Relaxed crystal structures

FePd (P4/mmm), relaxed in PBE:
{"group": "P4/mmm", "cell": {"a": 2.711, "c": 3.771}, "sites": [["Fe", "1a", 0, 0, 0], ["Pd", "1d", 0.5, 0.5, 0.5]]}
